Relaxed crystal structures

LuWO4 (P2/c), relaxed in r2SCANh:
{"group": "P2/c", "cell": {"a": 5.052, "b": 5.384, "c": 5.194, "beta": 96.64}, "sites": [["Lu", "2e", 0, 0.2362, 0.25], ["W", "2f", 0.5, 0.6973, 0.25], ["O", "4g", 0.2427, 0.0845, 0.6042], ["O", "4g", 0.2636, 0.4348, 0.9862]]}
